Relaxed structures from a DFT study of interstitial H near the interface of amorphous Al2O3 on amorphous SiO2

They can include metastable forms and reference structures, such as a clean host or a free molecule. Learned potentials proposed many of the starting structures, and made any amorphous part.

A periodic cell (Al104HO296Si70, charge +1), relaxed in HSE06:
471
Lattice="11 11 0 -11 11 0 0 0 24.3453" pbc="T T T"
Al 2.4 19.362 0.048
Al 2.357 8.382 0.073
Al -5.654 12.013 0.136
Al 5.361 12 0.117
Al 2.502 13.902 0.136
Al 2.499 2.918 0.191
O 2.856 6.344 0.24
O 2.89 17.325 0.201
Si -3.877 7.411 0.272
Si 7.115 7.421 0.289
O 1.056 1.939 0.381
Si -2.096 5.145 0.444
O -6.807 8.694 0.35
O 4.157 8.72 0.381
O 1.043 12.956 0.378
Si -2.13 16.141 0.421
O 4.078 13.154 0.514
O -8.637 10.255 0.62
O 2.319 10.285 0.611
O -6.92 13.183 0.55
Al -5.028 15.831 0.618
Al 6.009 15.82 0.596
Al -10.125 11.2 0.743
Al -0.469 2.802 0.849
Al 0.823 11.222 0.773
Al -0.492 13.798 0.849
O -3.347 4.344 1.181
O -4.942 6.538 1.194
O 6.054 6.555 1.218
O -1.54 12.514 1.211
O 9.47 12.516 1.182
O -3.379 15.354 1.161
Al -1.136 18.733 1.192
Al -1.158 7.733 1.267
O -2.913 8.283 1.283
O 8.109 8.288 1.288
Al -7.163 9.996 1.602
Al 3.783 10.059 1.584
O -1.446 17.021 1.639
O -1.448 6.001 1.694
O 1.841 7.983 1.729
O -5.876 11.19 1.738
O 5.137 11.185 1.729
O 1.904 18.965 1.712
O 2.61 3.693 1.826
O 2.648 14.713 1.759
Al 2.41 17.278 1.937
Al 2.377 6.311 1.981
O -5.582 15.13 2.119
O 5.44 15.102 2.087
Al 4.171 13.945 2.177
Al -6.845 13.966 2.225
O -0.065 3.541 2.399
O -0.075 14.531 2.4
O -10.379 10.855 2.504
O 0.604 10.876 2.53
Al 8.494 12.24 2.531
O -0.5 8.556 2.607
Al -2.505 12.26 2.579
O -0.442 19.492 2.557
Al -3.607 9.102 2.835
O -3.532 10.841 2.774
O 7.503 10.811 2.797
Al -5.553 6.762 2.933
Al 7.467 9.066 2.877
Al 1.245 9.205 2.881
O 1.194 16.523 2.949
Al 1.295 20.187 2.852
Al -3.881 4.089 3
O 1.191 5.542 3.036
Al 5.444 6.753 2.962
O -5.205 8.451 2.963
Al -3.874 15.101 3.014
Al -0.676 16.125 2.98
Al -0.657 5.118 3.053
O 5.893 8.409 3.078
O 7.084 13.247 3.088
O -3.931 13.268 3.099
O 3.693 6.436 3.213
O -7.927 9.866 3.181
O 3.07 9.881 3.173
Al 5.915 11.849 3.246
Al 1.526 14.674 3.184
O 3.704 17.404 3.195
Al 1.496 3.696 3.287
Al -5.087 11.857 3.259
O -6.605 12.97 3.65
O 4.416 12.987 3.627
O -2.237 15.38 3.681
O -2.22 4.218 3.759
Al 0.308 0.875 3.89
O -4.583 5.604 3.934
Al 0.303 11.898 3.94
O 9.589 12.382 3.949
O 1.664 12.992 3.879
O 1.612 2.014 3.992
O -1.431 12.34 3.989
O -4.615 16.593 3.968
O -2.63 8.459 4.115
O -2.505 19.434 4.163
O -0.952 6.335 4.271
Al -0.83 8.062 4.339
O -0.817 17.235 4.33
Al -0.744 18.949 4.257
O 2.757 15.056 4.439
O 2.813 4.063 4.457
O 0.965 8.57 4.526
O 0.973 19.577 4.52
Al -7.142 10.289 4.689
Al 3.851 10.291 4.682
O -5.462 10.838 4.691
O 5.537 10.852 4.684
Al 3.039 5.758 4.809
Al 3.037 16.733 4.785
Al -7.833 13.332 5.022
Al 3.149 13.332 4.987
Al -1.624 2.777 5.059
O -0.124 3.703 5.189
Al -1.873 16.158 5.338
Al -1.857 5.343 5.411
O -10.83 10.919 5.432
Al -1.613 13.337 5.439
O -0.123 14.23 5.429
O 0.231 10.921 5.474
O -7.447 8.813 5.629
O 3.566 8.807 5.613
O -8.043 11.51 5.609
O 2.983 11.534 5.601
O 4.423 5.75 5.848
Al -4.777 5.954 5.775
Al 7.897 8.226 5.843
Al -3.149 8.275 5.815
O 4.417 16.688 5.811
Al -4.761 16.947 5.782
O -3.023 6.479 6.05
Al 1.873 8.34 5.974
O -2.651 14.631 6.041
O -2.96 17.401 6.029
Al 1.896 19.305 5.962
O -2.591 3.843 6.114
O 2.005 6.605 6.14
O -4.935 7.753 6.14
O -3.044 10.073 6.145
O 8.031 10.109 6.065
O 1.994 17.572 6.131
O 6.143 7.746 6.187
O -1.166 8.411 6.197
Al 9.535 11.029 6.24
Al -4.515 11.054 6.241
Al 6.485 11.057 6.209
O -1.043 19.102 6.244
O -1.378 1.707 6.548
Al -1.312 10.428 6.472
Al -9.461 11.138 6.573
Al 1.583 11.161 6.594
O -4.475 12.69 6.61
O 6.705 12.682 6.585
O -0.668 5.623 6.742
O 3.545 13.942 6.687
O -7.444 13.965 6.701
O -0.72 16.376 6.734
H -0.626 19.822 6.736
O -1.532 12.229 6.785
Al -0.037 4.024 6.927
Al -6.279 8.545 6.908
Al 4.732 8.526 6.884
Al 0.004 14.846 7.034
O -4.89 15.617 7.037
O 6.104 15.593 7.022
O 5.615 10.001 7.239
Al -3.9 14.175 7.163
Al 7.181 14.211 7.156
Al 4.348 4.575 7.286
O -9.391 9.491 7.342
O -5.411 10.012 7.275
Al 4.348 15.537 7.265
O 1.696 9.527 7.352
O 1.268 1.493 7.644
O 1.549 4.257 7.604
Al -1.162 7.014 7.664
O 1.264 12.465 7.712
O 1.564 15.209 7.676
Al -1.237 17.729 7.687
Al 1.833 5.964 7.874
Al 1.838 16.917 7.872
O 9.949 10.722 7.953
Al 2.512 2.842 8.22
O -0.867 10.488 8.214
Al -0.459 1.493 8.285
O 3.543 5.891 8.344
Al 2.541 13.797 8.258
O 3.552 16.868 8.321
O -0.81 3.259 8.369
Al -0.49 12.307 8.365
O -0.876 14.1 8.406
O -2.258 19.136 8.422
O 0.483 7.032 8.487
O -2.251 8.184 8.539
O -7.032 8.771 8.517
O 3.999 8.769 8.51
O 0.42 17.902 8.474
O -2.272 5.775 8.756
O -2.311 16.705 8.797
Al -8.592 9.391 9.014
Al 2.427 9.393 9.021
Al -5.298 9.642 9.015
Al 5.68 9.621 8.993
Al 8.897 9.788 9.047
O -3.649 14.308 8.962
O 7.406 14.346 8.954
O -6.742 14.647 8.982
O 4.276 14.617 8.97
Al -1.992 4.138 9.337
Al -2.077 9.762 9.261
O -3.692 10.43 9.34
O 7.288 10.414 9.268
Al -3.261 7.053 9.421
Al -2.033 15.031 9.37
Al -3.254 18.063 9.429
O 6.216 7.947 9.63
O -4.794 7.952 9.625
O 5.036 11.122 9.715
O -5.958 11.15 9.719
Al -5.172 14.67 9.849
Al 5.863 14.675 9.822
O 1.925 2.748 9.903
O -8.599 10.873 9.943
O 1.949 13.72 9.945
O 2.423 10.863 9.978
O -0.166 1.086 10.077
Al 3.719 5.345 10.133
O 1.744 5.465 10.133
Al 3.734 16.336 10.115
O 1.769 16.446 10.138
O -0.164 12.042 10.2
Al 0.685 6.905 10.267
O 1.908 8.227 10.323
Al 0.675 17.859 10.255
O 1.881 19.201 10.285
O -5.382 16.309 10.406
O 5.626 16.312 10.377
Al -4.341 11.678 10.532
Al 6.651 11.654 10.498
O 9.592 9.887 10.616
Al 1.583 12.243 10.832
Al -9.425 12.261 10.782
O -1.199 4.194 10.882
O -1.497 9.902 10.87
O 8.291 12.203 10.858
O -2.709 12.257 10.925
O -1.26 15.17 10.913
O -3.227 6.77 11.143
O 4.002 6.877 11.129
Al -6.985 10.847 11.104
Al 4.019 10.834 11.12
Si 9.665 11.413 11.082
O -5.078 13.433 11.121
O 5.93 13.418 11.081
O -3.222 17.773 11.145
O 4 17.87 11.105
Al 1.498 3.975 11.249
Al -5.147 6.986 11.222
Al 5.855 6.983 11.233
O -0.687 7.274 11.195
Si -1.356 11.448 11.23
O -0.69 18.265 11.177
Al 1.547 14.958 11.271
Si 2.938 7.993 11.636
Si 2.929 18.984 11.597
O 3.303 4.165 11.67
O 3.341 15.164 11.672
O -7.315 9.326 11.828
O 3.7 9.329 11.89
O -5.208 10.94 11.944
O 5.81 10.933 11.932
O 0.921 2.371 12.147
O -7.941 11.982 12.053
O 3.08 11.983 12.076
O -3.4 3.989 12.19
Si -1.952 7.085 12.158
O 0.949 13.385 12.198
Si -1.945 18.095 12.153
O -3.42 15.002 12.302
Si -1.821 4.297 12.373
Si -1.838 15.31 12.418
O 0.896 4.975 12.575
O 10.204 11.585 12.594
Si -4.578 13.975 12.628
Si 6.446 13.975 12.578
O 0.918 15.986 12.563
O -0.822 11.661 12.736
O 1.991 7.383 12.771
O -4.997 7.776 12.784
O 6.019 7.781 12.789
O 1.999 18.393 12.753
O -1.75 5.752 13.046
O -1.742 16.779 13.057
O -2.417 19.282 13.135
Si -0.242 1.969 13.249
O -2.43 8.253 13.156
Si 3.676 4.029 13.271
Si -0.202 13.038 13.33
O -5.722 14.867 13.338
O 5.328 14.883 13.311
Si 3.723 15.043 13.269
O -1.285 3.165 13.358
O -1.246 14.233 13.431
Si -4.927 11.253 13.507
Si 6.103 11.263 13.491
O -4.162 12.696 13.526
O 6.871 12.705 13.484
Si 1.651 16.998 13.548
Si 1.627 5.989 13.56
Si -7.784 12.108 13.69
Si 3.251 12.122 13.708
Si -3.93 8.418 13.798
Si 7.085 8.431 13.798
O 3.05 5.311 14.036
O -7.924 13.692 13.98
O 3.133 13.709 13.994
O 3.081 16.326 14.021
O -4.127 10.021 14.117
O 6.901 10.035 14.112
O -6.37 11.511 14.178
O 4.669 11.525 14.181
O -8.883 11.202 14.43
O 2.15 11.226 14.456
O 0.686 17.413 14.748
O 0.092 1.667 14.786
O 0.665 6.407 14.762
O 0.185 12.766 14.862
O -3.978 7.723 15.252
O 7.026 7.738 15.254
Si -9.962 11.623 15.564
Si 1.075 11.641 15.596
O 0.247 10.382 16.118
Si -0.017 6.533 16.202
Si -0.008 17.52 16.185
O 0.271 21.361 16.159
O -1.194 5.444 16.447
O -0.65 8.006 16.425
O -1.191 16.436 16.417
O -0.643 18.99 16.424
O -9.206 12.378 16.746
Si -4.139 7.838 16.847
O 1.845 12.296 16.828
Si 6.865 7.838 16.852
O -5.605 7.287 17.241
Si -0.301 9.354 17.239
O 1.144 6.304 17.286
O 5.409 7.275 17.271
O -3.903 9.411 17.292
O 7.088 9.413 17.301
O 1.153 17.267 17.264
Si -0.307 20.329 17.259
O -3.186 17.728 17.543
O -3.208 6.722 17.552
O -2.853 12.185 17.57
O 8.15 12.183 17.591
O 1.681 3.768 17.685
O 1.705 14.729 17.664
Si -2.153 16.512 17.728
Si -2.163 5.518 17.752
O -2.806 4.011 17.938
O -7.808 8.287 17.917
O 3.223 8.322 17.944
O -2.811 15.012 17.911
O -1.547 9.99 18.021
O 9.444 9.975 18.028
Si -3.032 10.589 18.049
Si 1.851 2.232 18.089
Si 7.962 10.585 18.062
Si 1.873 13.21 18.133
Si 1.87 16.224 18.239
Si 1.85 5.258 18.267
O 3.411 5.688 18.289
Si -6.783 7.087 18.288
Si 4.222 7.101 18.317
O 3.429 16.662 18.26
O 0.735 9.011 18.414
O 0.707 19.961 18.447
Si -2.992 13.521 18.551
Si 8.011 13.518 18.572
O -7.71 12.999 18.793
O 3.3 13.01 18.869
O -1.27 6.059 18.998
Si -8.794 8.98 18.98
Si 2.214 8.999 18.997
O -1.246 17.033 18.972
O 0.744 1.692 19.165
O -8.375 10.504 19.182
O 0.75 12.7 19.208
O -4.472 13.29 19.202
O 6.529 13.287 19.22
O 2.642 10.51 19.262
O -3.705 10.772 19.523
O 7.28 10.766 19.534
O 1.101 5.263 19.713
O 1.129 16.229 19.688
O -1.942 2.426 19.829
O -6.28 7.238 19.838
O -1.942 13.439 19.806
O 4.708 7.239 19.875
Si -7.672 11.775 19.851
Si 3.331 11.788 19.931
O -6.169 11.393 20.15
Si -4.669 11.947 20.108
Si 6.339 11.951 20.137
O 4.835 11.417 20.237
Si -0.348 5.738 20.288
Si -0.316 16.72 20.258
O 2.334 8.124 20.36
O 2.362 19.139 20.357
Si 0.808 1.386 20.77
Si 0.79 12.365 20.808
O -1.283 4.688 21.077
Si -7.315 7.517 21.057
Si 3.65 7.508 21.078
O -8.607 12.2 21.13
O -1.244 15.685 21.068
Si -1.402 3.115 21.204
O 2.376 12.212 21.195
Si -1.43 14.119 21.196
O -0.033 0.116 21.282
O -0.024 11.063 21.283
O -0.047 6.828 21.408
O 0.007 17.823 21.359
O 0.107 2.616 21.535
O -4.403 12.312 21.63
O 6.648 12.328 21.649
O 0.044 13.562 21.586
O 3.392 17.197 21.93
O 3.337 6.194 21.953
O -6.654 8.614 22.041
O 4.303 8.597 22.078
O -1.053 19.959 22.104
O -1.116 8.959 22.165
O -2.387 2.78 22.437
O -2.479 13.842 22.389
Si -0.909 10.505 22.536
Si 10.116 10.495 22.524
Si -0.026 7.854 22.639
Si 0.027 18.85 22.587
O -2.33 11.245 22.698
O 8.671 11.175 22.733
Si -3.311 12.513 22.782
Si 7.735 12.479 22.81
O 1.531 19.328 22.932
O 1.482 8.335 22.959
O 2.508 15.059 23.245
O 2.475 4.072 23.299
Si 3.405 5.372 23.336
Si -5.939 9.151 23.349
Si 3.445 16.354 23.3
Si 5.029 9.148 23.371
O -5.903 10.723 23.39
O 5.079 10.72 23.375
O -4.52 8.381 23.543
O 6.454 8.395 23.575
O -6.063 15.93 23.638
O 4.972 15.897 23.614
O -3.015 6.208 23.919
O -3.024 17.235 23.909
O -0.196 10.53 23.964
O -0.516 18.328 24.02
O -0.16 21.502 23.951
O -0.549 7.328 24.081
O -1.007 4.159 24.236
O -4.131 12.731 24.155
O 6.901 12.7 24.177
O -1.041 15.145 24.229

A periodic cell (Al104HO296Si70, net moment 1 μB), relaxed in HSE06:
471
Lattice="11 11 0 -11 11 0 0 0 24.3453" pbc="T T T"
Al 2.37 8.415 0.054
Al -5.646 12.004 0.129
Al 5.353 12.004 0.128
Al 2.375 19.413 0.051
Al 2.498 2.91 0.151
O 2.872 6.339 0.214
Al 2.496 13.907 0.151
O 2.873 17.338 0.213
Si -3.884 7.418 0.267
Si 7.116 7.42 0.266
O 1.042 1.956 0.374
Si -2.118 5.151 0.423
O -6.824 8.713 0.36
O 4.171 8.716 0.359
O 1.039 12.954 0.376
Si -2.117 16.154 0.424
O -6.924 13.164 0.513
O 4.075 13.164 0.513
O -8.637 10.293 0.602
O 2.354 10.293 0.607
Al -5.013 15.827 0.597
Al 5.985 15.826 0.599
Al -10.139 11.219 0.759
Al 0.851 11.219 0.767
Al -0.49 2.806 0.855
Al -0.49 13.807 0.858
O -3.367 4.354 1.152
O -4.945 6.548 1.191
O 6.055 6.549 1.191
Al -1.16 7.757 1.238
O -1.543 12.52 1.202
O 9.451 12.523 1.196
O -3.365 15.355 1.152
Al -1.16 18.759 1.237
O -2.916 8.304 1.265
O 8.084 8.306 1.263
O -1.454 6.032 1.648
Al -7.18 10.024 1.607
Al 3.814 10.026 1.608
O -1.455 17.035 1.649
O 1.857 7.995 1.703
O -5.868 11.196 1.737
O 5.129 11.195 1.735
O 1.86 18.996 1.7
O 2.633 3.694 1.776
O 2.631 14.69 1.777
Al 2.381 6.317 1.945
Al 2.381 17.319 1.945
O -5.571 15.109 2.085
O 5.426 15.108 2.087
Al -6.833 13.947 2.186
Al 4.165 13.946 2.188
O -0.084 3.543 2.404
O -0.086 14.544 2.407
O -10.385 10.863 2.508
O 0.61 10.86 2.517
O -0.489 8.525 2.606
Al -2.495 12.265 2.58
Al 8.5 12.265 2.574
O -0.487 19.528 2.603
Al -3.595 9.095 2.845
Al 7.406 9.094 2.844
O -3.513 10.838 2.787
O 7.484 10.837 2.787
Al -5.571 6.775 2.931
Al 5.428 6.774 2.93
Al 1.249 9.188 2.882
Al 1.253 20.19 2.876
Al -3.879 4.11 3.005
Al -0.686 5.141 2.997
O 1.186 5.532 2.955
O -5.198 8.458 2.969
O 5.804 8.457 2.97
Al -3.876 15.111 3.005
Al -0.686 16.143 2.998
O 1.186 16.531 2.952
O -3.918 13.271 3.098
O 7.077 13.27 3.097
Al 1.513 3.686 3.203
O 3.682 6.435 3.193
O -7.935 9.875 3.18
O 3.062 9.874 3.183
Al 1.512 14.684 3.204
O 3.683 17.434 3.192
Al -5.078 11.863 3.261
Al 5.918 11.861 3.26
O -6.588 12.989 3.634
O 4.407 12.986 3.636
O -2.249 4.379 3.691
O -2.249 15.385 3.693
Al 0.315 0.877 3.918
O 1.646 2.001 3.906
O -4.64 5.609 3.934
Al 0.314 11.872 3.93
O 1.643 12.999 3.91
O -4.641 16.607 3.933
O -1.405 12.358 3.98
O 9.596 12.359 3.969
O -2.615 8.398 4.1
O 8.39 8.395 4.095
O -0.844 6.267 4.323
Al -0.812 7.994 4.34
O -0.838 17.266 4.327
Al -0.806 18.994 4.337
O 2.765 4.067 4.437
O 2.762 15.065 4.438
O 0.971 8.548 4.521
O 0.977 19.545 4.513
Al -7.134 10.283 4.684
Al 3.856 10.285 4.689
O -5.453 10.838 4.684
O 5.539 10.836 4.682
Al 3.031 5.752 4.787
Al 3.033 16.748 4.786
Al -7.846 13.337 4.991
Al 3.148 13.336 4.995
Al -1.874 5.193 5.347
Al -1.592 2.391 5.396
O -0.139 3.351 5.394
O -10.758 10.895 5.445
Al -1.591 13.384 5.413
O -0.139 14.345 5.406
Al -1.869 16.19 5.351
O 0.241 10.892 5.459
O -7.428 8.796 5.609
O 3.555 8.803 5.621
O -8.007 11.534 5.592
O 2.984 11.531 5.603
O 4.406 5.71 5.826
Al -4.782 5.941 5.767
Al -3.116 8.216 5.812
Al 7.89 8.213 5.806
O 4.407 16.7 5.824
Al -4.78 16.939 5.762
O -3.006 6.39 6.004
Al 1.869 8.326 5.975
O -3.003 17.389 6.003
Al 1.885 19.326 5.959
O -2.628 3.652 6.063
O 1.996 6.587 6.13
O -3.031 10.041 6.117
O 7.967 10.042 6.107
O -2.626 14.652 6.067
O 2.002 17.587 6.127
O -4.899 7.727 6.184
O 6.105 7.729 6.167
O -1.168 8.344 6.188
Al -4.502 11.031 6.233
Al 6.496 11.031 6.226
O -1.165 19.351 6.184
Al -1.313 10.436 6.442
Al 9.685 10.44 6.417
Al -9.407 11.149 6.573
Al 1.586 11.147 6.591
O -4.436 12.668 6.608
O 6.564 12.667 6.605
O -0.709 5.49 6.728
O -1.499 12.243 6.736
O 9.507 12.248 6.719
O -7.475 13.959 6.689
O 3.526 13.957 6.691
O -0.703 16.49 6.732
Al -6.28 8.527 6.906
Al 4.727 8.521 6.892
Al -0.025 3.939 7.016
Al -0.02 14.937 7.025
O -4.903 15.591 7.017
O 6.099 15.59 7.02
Al -3.89 14.169 7.157
Al 7.11 14.167 7.153
Al 4.338 4.547 7.27
O -9.299 9.516 7.318
O -5.409 9.999 7.267
O 5.588 9.997 7.259
Al 4.341 15.545 7.272
O 1.685 9.511 7.354
Al -1.187 6.918 7.62
Al -1.177 17.916 7.627
O 1.264 1.45 7.693
O 1.544 4.231 7.675
O 1.266 12.456 7.701
O 1.551 15.234 7.679
Al 1.841 5.941 7.851
Al 1.851 16.944 7.85
Al 2.512 2.806 8.242
O -0.892 10.489 8.182
O 10.07 10.505 8.171
Al 2.515 13.808 8.248
Al -0.495 1.33 8.318
O 3.545 5.871 8.332
Al -0.493 12.318 8.329
O 3.554 16.873 8.335
O -0.874 3.119 8.364
O -0.871 14.116 8.372
O 0.462 6.962 8.461
O -2.248 8.123 8.514
O 3.99 8.747 8.522
O -7.03 8.762 8.527
O 0.474 17.96 8.47
O -2.252 19.124 8.507
O -2.291 5.706 8.749
O -2.282 16.706 8.75
Al -8.621 9.372 9.031
Al 2.424 9.38 9.018
Al -5.31 9.609 9.009
Al 5.683 9.608 9.002
O -3.64 14.306 8.955
O 7.363 14.299 8.952
O -6.743 14.621 8.978
O 4.259 14.619 8.977
Al -2.079 9.716 9.222
Al 8.887 9.718 9.213
Al -2.023 4.057 9.333
O -3.693 10.384 9.33
O 7.288 10.396 9.319
Al -2.021 15.056 9.336
H 0.374 20.579 9.333
Al -3.265 7.005 9.407
Al -3.261 18.001 9.407
O -4.791 7.916 9.625
O 6.217 7.919 9.622
O -5.95 11.117 9.731
O 5.031 11.115 9.721
Al -5.165 14.65 9.839
Al 5.838 14.649 9.834
O 1.932 2.718 9.933
O 1.941 13.715 9.939
O 2.412 10.848 9.976
O -8.565 10.853 9.988
Al 3.723 5.327 10.12
Al 3.731 16.33 10.126
O -0.172 1.032 10.158
O 1.759 5.444 10.156
Al 0.682 6.87 10.24
O -0.172 12.037 10.168
O 1.773 16.434 10.162
O 1.898 8.199 10.303
Al 0.699 17.863 10.252
O 1.943 19.157 10.339
O -5.377 16.291 10.391
O 5.633 16.289 10.385
Al -4.339 11.638 10.523
Al 6.646 11.647 10.515
O -1.479 9.871 10.826
O 9.499 9.875 10.812
Al -9.42 12.233 10.812
Al 1.572 12.233 10.813
O -1.234 4.156 10.881
O -2.713 12.22 10.913
O 8.279 12.223 10.898
O -1.243 15.158 10.887
O -3.215 6.753 11.137
O 4.005 6.856 11.118
Al -6.981 10.817 11.12
Al 4.009 10.819 11.115
O -5.078 13.411 11.112
O 5.915 13.407 11.106
O -3.213 17.749 11.135
Al -5.129 6.964 11.229
Al 5.86 6.966 11.219
O -0.675 7.251 11.183
Si -1.353 11.416 11.193
Si 9.639 11.421 11.18
O 4.026 17.838 11.155
O -0.668 18.255 11.182
Al 1.527 3.95 11.267
Al 1.543 14.949 11.275
Si 2.933 7.968 11.615
O 3.324 4.146 11.681
O 3.338 15.139 11.689
Si 2.964 18.959 11.652
O -7.289 9.308 11.888
O 3.691 9.306 11.869
O 5.797 10.917 11.941
O -5.193 10.921 11.952
Si -1.94 7.074 12.145
O -7.918 11.968 12.08
O 3.068 11.96 12.078
Si -1.936 18.073 12.14
O 0.939 2.359 12.18
O -3.41 3.975 12.239
O 0.942 13.367 12.185
O -3.416 14.987 12.259
Si -1.83 4.286 12.38
Si -1.834 15.29 12.386
O 0.908 4.949 12.588
Si -4.568 13.96 12.609
Si 6.436 13.954 12.603
O 0.925 15.963 12.588
O -0.815 11.624 12.701
O 10.175 11.62 12.689
O 1.999 7.365 12.764
O -4.97 7.76 12.79
O 6.021 7.757 12.782
O 2.034 18.373 12.814
O -1.742 5.746 13.039
O -1.733 16.751 13.04
O -2.413 19.243 13.142
O -2.408 8.243 13.151
Si -0.221 2 13.296
Si 3.701 4.02 13.278
Si -0.216 13.008 13.302
O -5.697 14.86 13.337
O 5.316 14.855 13.342
Si 3.712 15.012 13.286
O -1.266 3.193 13.393
O -1.264 14.198 13.398
Si -4.905 11.244 13.509
Si 6.091 11.236 13.499
O -4.144 12.69 13.518
O 6.855 12.679 13.507
Si 1.641 5.975 13.558
Si 1.657 16.972 13.576
Si -7.755 12.1 13.71
Si 3.24 12.09 13.709
Si -3.906 8.411 13.798
Si 7.089 8.404 13.79
O 3.067 5.302 14.039
O -7.89 13.685 14.002
O 3.121 13.674 14.004
O -4.098 10.014 14.12
O 6.898 10.007 14.109
O 3.077 16.286 14.057
O -6.342 11.501 14.199
O 4.654 11.486 14.19
O -8.86 11.205 14.457
O 2.136 11.2 14.461
O 0.148 1.725 14.832
O 0.68 6.404 14.76
O 0.158 12.739 14.838
O 0.687 17.387 14.774
O -3.964 7.724 15.259
O 7.032 7.718 15.251
Si -9.939 11.635 15.584
Si 1.06 11.64 15.589
O 0.24 10.391 16.145
O 0.252 21.377 16.138
Si -0.011 6.53 16.193
Si -0.011 17.523 16.202
O -1.195 5.448 16.437
O -0.642 8.005 16.421
O -1.193 16.441 16.445
O -0.644 18.998 16.422
Si 6.864 7.839 16.844
O -9.179 12.335 16.797
O 1.829 12.334 16.801
Si -4.137 7.839 16.852
Si -0.308 9.348 17.248
Si -0.305 20.344 17.245
O 1.145 6.293 17.281
O -5.601 7.283 17.256
O 5.4 7.289 17.253
O -3.914 9.414 17.299
O 7.094 9.415 17.287
O 1.142 17.295 17.296
O -3.202 6.728 17.561
O -2.847 12.185 17.587
O 8.154 12.187 17.581
O -3.202 17.727 17.555
O 1.707 3.758 17.675
Si -2.156 5.523 17.747
O 1.704 14.757 17.68
Si -2.159 16.52 17.75
O -2.801 4.016 17.933
O -7.788 8.322 17.929
O 3.211 8.324 17.928
O -2.806 15.015 17.936
O -1.559 9.975 18.032
O 9.446 9.98 18.024
Si 1.869 2.23 18.114
Si -3.038 10.587 18.059
Si 7.965 10.588 18.051
Si 1.87 13.229 18.118
Si 1.86 5.25 18.258
O 3.418 5.692 18.281
Si -6.781 7.107 18.307
Si 4.22 7.11 18.303
Si 1.858 16.248 18.267
O 3.416 16.69 18.29
O 0.722 8.998 18.425
O 0.722 19.995 18.426
Si -2.988 13.521 18.568
Si 8.014 13.522 18.564
O -7.698 13.007 18.834
O 3.302 13.01 18.839
O -1.253 6.061 18.987
Si -8.791 8.996 18.99
Si 2.209 8.998 18.989
O -1.26 17.059 18.993
O 0.753 1.715 19.191
O -8.371 10.511 19.243
O 2.63 10.513 19.242
O 0.754 12.71 19.193
O -4.472 13.289 19.211
O 6.531 13.289 19.206
O -3.716 10.77 19.531
O 7.284 10.768 19.521
O 1.112 5.248 19.703
O 1.106 16.242 19.711
O -1.941 2.431 19.822
O -1.941 13.432 19.826
O -6.284 7.257 19.859
O 4.714 7.257 19.856
Si -7.669 11.789 19.901
Si 3.332 11.789 19.902
Si -4.664 11.953 20.127
Si 6.338 11.951 20.121
O -6.166 11.41 20.202
O 4.836 11.408 20.198
Si -0.333 5.737 20.279
O 2.34 8.123 20.348
Si -0.338 16.735 20.283
O 2.34 19.122 20.349
Si 0.803 1.395 20.794
Si 0.805 12.394 20.797
O -1.276 4.694 21.064
Si -7.339 7.519 21.069
Si 3.661 7.519 21.067
O -1.281 15.695 21.072
Si -1.419 3.125 21.204
O -8.612 12.226 21.169
O 2.39 12.223 21.172
Si -1.417 14.124 21.207
O -0.024 0.108 21.28
O -0.026 11.111 21.288
O -0.021 6.825 21.397
O -0.024 17.827 21.397
O 0.076 2.608 21.564
O -4.369 12.33 21.639
O 6.634 12.323 21.634
O 0.081 13.612 21.562
O 3.365 6.199 21.934
O 3.365 17.198 21.935
O -6.696 8.623 22.057
O 4.305 8.623 22.054
O -1.075 8.974 22.116
O -1.076 19.976 22.117
O -2.436 2.821 22.415
O -2.428 13.813 22.422
Si -0.892 10.51 22.534
Si 10.111 10.513 22.529
Si 0.003 7.868 22.615
Si 0.002 18.869 22.615
O -2.329 11.213 22.72
O 8.679 11.221 22.719
Si -3.286 12.499 22.804
Si 7.713 12.502 22.8
O 1.512 8.347 22.931
O 1.512 19.346 22.931
O 2.49 4.07 23.261
Si 3.422 5.369 23.316
O 2.49 15.068 23.262
Si 3.422 16.367 23.316
Si -5.955 9.152 23.355
Si 5.041 9.153 23.354
O -5.891 10.722 23.375
O 5.104 10.724 23.373
O -4.542 8.374 23.532
O 6.455 8.376 23.534
O -6.047 15.918 23.613
O 4.953 15.916 23.613
O -3.014 6.231 23.897
O -3.015 17.233 23.896
O -0.17 10.519 23.958
O -0.163 21.523 23.952
O -0.53 7.371 24.057
O -0.532 18.371 24.057
O -1.022 4.161 24.231
O -4.118 12.722 24.166
O 6.879 12.722 24.161
O -1.02 15.163 24.234
